Relaxed crystal structures

KNaNi2F6 (Pmc21), relaxed in r2SCAN:
{"group": "Pmc2_1", "cell": {"a": 7.894, "b": 5.536, "c": 5.571}, "sites": [["Na", "2a", 0, 0.7519, 0.055], ["K", "2b", 0.5, 0.7561, 0.994], ["Ni", "4c", 0.2442, 0.7502, 0.5167], ["F", "2a", 0, 0.8177, 0.4982], ["F", "2b", 0.5, 0.7123, 0.5159], ["F", "4c", 0.2098, 0.4635, 0.3028], ["F", "4c", 0.2644, 0.0343, 0.7327]]}

Na2NiPdF6 (R3), relaxed in r2SCAN:
{"group": "R3", "cell": {"a": 5.542, "c": 14.196}, "sites": [["Ni", "3a", 0, 0, 0], ["Pd", "3a", 0, 0, 0.5012], ["Na", "3a", 0, 0, 0.2871], ["Na", "3a", 0, 0, 0.7861], ["F", "9b", 0.0547, 0.3277, 0.0743], ["F", "9b", 0.6376, 0.9289, 0.581]]}

NaNiCoF6 (Cm), relaxed in r2SCAN+U:
{"group": "Cm", "cell": {"a": 9.212, "b": 5.493, "c": 5.324, "beta": 124.83}, "sites": [["Na", "2a", 0, 0, 0], ["Ni", "2a", 0.2509, 0, 0.7308], ["Co", "2a", 0.749, 0, 0.2297], ["F", "2a", 0.5035, 0, 0.8915], ["F", "2a", 0.9966, 0, 0.5767], ["F", "4b", 0.2015, 0.2466, 0.4149], ["F", "4b", 0.2996, 0.2594, 0.0301]]}

KNaNi2F6 (Cmcm), relaxed in r2SCAN:
{"group": "Cmcm", "cell": {"a": 7.826, "b": 7.892, "c": 7.864}, "sites": [["K", "4c", 0, 0.0101, 0.25], ["Na", "4c", 0, 0.5125, 0.25], ["Ni", "8d", 0.25, 0.25, 0], ["F", "8e", 0.2243, 0, 0], ["F", "8f", 0, 0.2882, 0.0445], ["F", "8g", 0.2045, 0.7343, 0.25]]}

KNaNi2F6 (Pmn21), relaxed in r2SCAN:
{"group": "Pmn2_1", "cell": {"a": 7.849, "b": 5.597, "c": 5.541}, "sites": [["Na", "2a", 0, 0.7945, 0.99], ["K", "2a", 0, 0.2657, 0.5056], ["Ni", "4b", 0.251, 0.2527, 0.003], ["F", "2a", 0, 0.2287, 0.0455], ["F", "2a", 0, 0.7431, 0.4241], ["F", "4b", 0.224, 0.0163, 0.736], ["F", "4b", 0.2888, 0.4636, 0.2908]]}
